Relaxed surfaces of Zr2GaC (P63/mmc)

Miller indices refer to the conventional cell with roughly a = 3.3 Å, c = 14.3 Å. A slab's termination, or an adsorbate's site, needn't be the most stable one. Unless it was free, the lattice is the bulk crystal's, which may come from another functional.

A (10-10) slab (6 C, 6 Ga and 12 Zr atoms), relaxed in r2SCAN:
24
Lattice="3.3323 0 0 0 14.1505 0 0 0 24.6196" pbc="T T F"
Ga 1.666 3.538 8.493
Zr 0 1.282 8.624
Zr 0 5.793 8.624
C 1.666 7.121 9.389
C 1.666 14.105 9.389
Zr 0 8.331 10.411
Zr 0 12.895 10.411
Ga 0 3.538 10.666
Zr 1.666 1.266 11.355
Zr 1.666 5.809 11.355
Ga 1.666 10.613 11.398
C 0 0 12.31
C 0 7.075 12.31
Ga 1.666 3.538 13.222
Zr 1.666 8.341 13.265
Zr 1.666 12.885 13.265
Ga 0 10.613 13.954
Zr 0 1.256 14.209
Zr 0 5.82 14.209
C 1.666 0.046 15.23
C 1.666 7.029 15.23
Zr 0 8.358 15.996
Zr 0 12.868 15.996
Ga 1.666 10.613 16.127

A (10-10) slab with H added as an adsorbate (12 C, 12 Ga, 1 H and 24 Zr atoms), relaxed in r2SCAN with the first 32 atoms held:
49
Lattice="6.6647 0 0 0 14.1505 0 0 0 24.6196" pbc="T T F"
Ga 1.666 3.538 7.243
Ga 4.998 3.538 7.243
Zr 0 1.282 7.374
Zr 3.332 1.282 7.374
Zr 0 5.793 7.374
Zr 3.332 5.793 7.374
C 1.666 7.121 8.139
C 4.998 7.121 8.139
C 1.666 14.105 8.139
C 4.998 14.105 8.139
Zr 0 8.331 9.161
Zr 3.332 8.331 9.161
Zr 0 12.895 9.161
Zr 3.332 12.895 9.161
Ga 0 3.538 9.416
Ga 3.332 3.538 9.416
Zr 1.666 1.266 10.105
Zr 4.998 1.266 10.105
Zr 1.666 5.809 10.105
Zr 4.998 5.809 10.105
Ga 1.666 10.613 10.148
Ga 4.998 10.613 10.148
C 0 0 11.06
C 3.332 0 11.06
C 0 7.075 11.06
C 3.332 7.075 11.06
Ga 1.666 3.538 11.972
Ga 4.998 3.538 11.972
Zr 1.666 8.341 12.015
Zr 4.998 8.341 12.015
Zr 1.666 12.885 12.015
Zr 4.998 12.885 12.015
Ga 3.373 10.62 12.552
Ga 6.624 10.62 12.552
Zr 3.343 1.249 12.956
Zr 6.654 1.249 12.956
Zr 0.001 5.827 12.959
Zr 3.331 5.827 12.959
C 1.666 0.077 13.897
C 4.998 0.045 13.99
C 1.666 7.025 13.998
C 4.998 7.04 13.987
Ga 1.666 10.59 14.541
Zr 0.001 8.365 14.725
Zr 3.331 8.365 14.725
Ga 4.998 10.648 14.755
Zr 0.075 12.9 14.813
Zr 3.257 12.9 14.813
H 1.666 12.935 16.159

A (10-10) slab with H added as an adsorbate (12 C, 12 Ga, 1 H and 24 Zr atoms), relaxed in r2SCAN with the first 32 atoms held:
49
Lattice="6.6647 0 0 0 14.1505 0 0 0 24.6196" pbc="T T F"
Ga 1.666 3.538 7.243
Ga 4.998 3.538 7.243
Zr 0 1.282 7.374
Zr 3.332 1.282 7.374
Zr 0 5.793 7.374
Zr 3.332 5.793 7.374
C 1.666 7.121 8.139
C 4.998 7.121 8.139
C 1.666 14.105 8.139
C 4.998 14.105 8.139
Zr 0 8.331 9.161
Zr 3.332 8.331 9.161
Zr 0 12.895 9.161
Zr 3.332 12.895 9.161
Ga 0 3.538 9.416
Ga 3.332 3.538 9.416
Zr 1.666 1.266 10.105
Zr 4.998 1.266 10.105
Zr 1.666 5.809 10.105
Zr 4.998 5.809 10.105
Ga 1.666 10.613 10.148
Ga 4.998 10.613 10.148
C 0 0 11.06
C 3.332 0 11.06
C 0 7.075 11.06
C 3.332 7.075 11.06
Ga 1.666 3.538 11.972
Ga 4.998 3.538 11.972
Zr 1.666 8.341 12.015
Zr 4.998 8.341 12.015
Zr 1.666 12.885 12.015
Zr 4.998 12.885 12.015
Ga 0 10.609 12.517
Ga 3.332 10.605 12.565
Zr 0 5.821 12.946
Zr 0 1.246 12.961
Zr 3.332 1.244 12.964
Zr 3.332 5.822 12.958
C 1.667 0.036 13.993
C 4.997 0.036 13.993
C 1.674 7.036 13.967
C 4.99 7.036 13.967
Ga 1.647 10.595 14.632
Ga 5.018 10.595 14.632
Zr 3.332 12.844 14.72
Zr 0 12.868 14.735
Zr 3.332 8.324 14.776
Zr 0 8.275 14.875
H 0 7.924 16.762

A (10-10) slab with Cl added as an adsorbate (12 C, 1 Cl, 12 Ga and 24 Zr atoms), relaxed in r2SCAN with the first 32 atoms held:
49
Lattice="6.6647 0 0 0 14.1505 0 0 0 24.6196" pbc="T T F"
Ga 1.666 3.538 7.243
Ga 4.998 3.538 7.243
Zr 0 1.282 7.374
Zr 3.332 1.282 7.374
Zr 0 5.793 7.374
Zr 3.332 5.793 7.374
C 1.666 7.121 8.139
C 4.998 7.121 8.139
C 1.666 14.105 8.139
C 4.998 14.105 8.139
Zr 0 8.331 9.161
Zr 3.332 8.331 9.161
Zr 0 12.895 9.161
Zr 3.332 12.895 9.161
Ga 0 3.538 9.416
Ga 3.332 3.538 9.416
Zr 1.666 1.266 10.105
Zr 4.998 1.266 10.105
Zr 1.666 5.809 10.105
Zr 4.998 5.809 10.105
Ga 1.666 10.613 10.148
Ga 4.998 10.613 10.148
C 0 0 11.06
C 3.332 0 11.06
C 0 7.075 11.06
C 3.332 7.075 11.06
Ga 1.666 3.538 11.972
Ga 4.998 3.538 11.972
Zr 1.666 8.341 12.015
Zr 4.998 8.341 12.015
Zr 1.666 12.885 12.015
Zr 4.998 12.885 12.015
Ga 3.369 10.603 12.53
Ga 6.628 10.603 12.53
Zr 0.001 1.246 12.962
Zr 3.331 1.246 12.962
Zr 3.34 5.828 12.954
Zr 6.657 5.828 12.954
C 1.666 7.016 13.895
C 1.666 0.043 13.997
C 4.998 0.033 13.99
C 4.998 7.037 14
Ga 1.666 10.622 14.51
Ga 4.998 10.566 14.726
Zr 0.001 12.854 14.722
Zr 3.331 12.854 14.722
Zr 0.054 8.292 14.853
Zr 3.279 8.292 14.853
Cl 1.666 8.077 16.917

A (10-10) slab with Cl added as an adsorbate (12 C, 1 Cl, 12 Ga and 24 Zr atoms), relaxed in r2SCAN with the first 32 atoms held:
49
Lattice="6.6647 0 0 0 14.1505 0 0 0 24.6196" pbc="T T F"
Ga 1.666 3.538 7.243
Ga 4.998 3.538 7.243
Zr 0 1.282 7.374
Zr 3.332 1.282 7.374
Zr 0 5.793 7.374
Zr 3.332 5.793 7.374
C 1.666 7.121 8.139
C 4.998 7.121 8.139
C 1.666 14.105 8.139
C 4.998 14.105 8.139
Zr 0 8.331 9.161
Zr 3.332 8.331 9.161
Zr 0 12.895 9.161
Zr 3.332 12.895 9.161
Ga 0 3.538 9.416
Ga 3.332 3.538 9.416
Zr 1.666 1.266 10.105
Zr 4.998 1.266 10.105
Zr 1.666 5.809 10.105
Zr 4.998 5.809 10.105
Ga 1.666 10.613 10.148
Ga 4.998 10.613 10.148
C 0 0 11.06
C 3.332 0 11.06
C 0 7.075 11.06
C 3.332 7.075 11.06
Ga 1.666 3.538 11.972
Ga 4.998 3.538 11.972
Zr 1.666 8.341 12.015
Zr 4.998 8.341 12.015
Zr 1.666 12.885 12.015
Zr 4.998 12.885 12.015
Ga 0 10.604 12.506
Ga 3.332 10.604 12.561
Zr 0 1.246 12.961
Zr 3.332 1.243 12.965
Zr 0 5.828 12.95
Zr 3.332 5.824 12.96
C 1.667 0.037 13.994
C 4.998 0.037 13.994
C 1.675 7.039 13.957
C 4.99 7.039 13.957
Ga 1.644 10.597 14.621
Ga 5.021 10.597 14.621
Zr 3.332 12.842 14.72
Zr 0 12.867 14.733
Zr 3.332 8.324 14.777
Zr 0 8.265 14.907
Cl 0 7.819 17.276

A (10-10) slab (12 C, 12 Ga and 24 Zr atoms), relaxed in r2SCAN with the first 32 atoms held:
48
Lattice="6.6647 0 0 0 14.1505 0 0 0 24.6196" pbc="T T F"
Ga 1.666 3.538 7.243
Ga 4.998 3.538 7.243
Zr 0 1.282 7.374
Zr 3.332 1.282 7.374
Zr 0 5.793 7.374
Zr 3.332 5.793 7.374
C 1.666 7.121 8.139
C 4.998 7.121 8.139
C 1.666 14.105 8.139
C 4.998 14.105 8.139
Zr 0 8.331 9.161
Zr 3.332 8.331 9.161
Zr 0 12.895 9.161
Zr 3.332 12.895 9.161
Ga 0 3.538 9.416
Ga 3.332 3.538 9.416
Zr 1.666 1.266 10.105
Zr 4.998 1.266 10.105
Zr 1.666 5.809 10.105
Zr 4.998 5.809 10.105
Ga 1.666 10.613 10.148
Ga 4.998 10.613 10.148
C 0 0 11.06
C 3.332 0 11.06
C 0 7.075 11.06
C 3.332 7.075 11.06
Ga 1.666 3.538 11.972
Ga 4.998 3.538 11.972
Zr 1.666 8.341 12.015
Zr 4.998 8.341 12.015
Zr 1.666 12.885 12.015
Zr 4.998 12.885 12.015
Ga 0 10.613 12.665
Ga 3.332 10.613 12.665
Zr 0 1.252 12.957
Zr 3.332 1.252 12.957
Zr 0 5.824 12.958
Zr 3.332 5.824 12.958
C 1.666 0.042 13.982
C 4.998 0.042 13.982
C 1.666 7.035 13.982
C 4.998 7.035 13.983
Zr 0 8.36 14.741
Zr 3.332 8.36 14.741
Zr 0 12.868 14.742
Zr 3.333 12.868 14.742
Ga 1.666 10.615 14.831
Ga 4.998 10.614 14.829
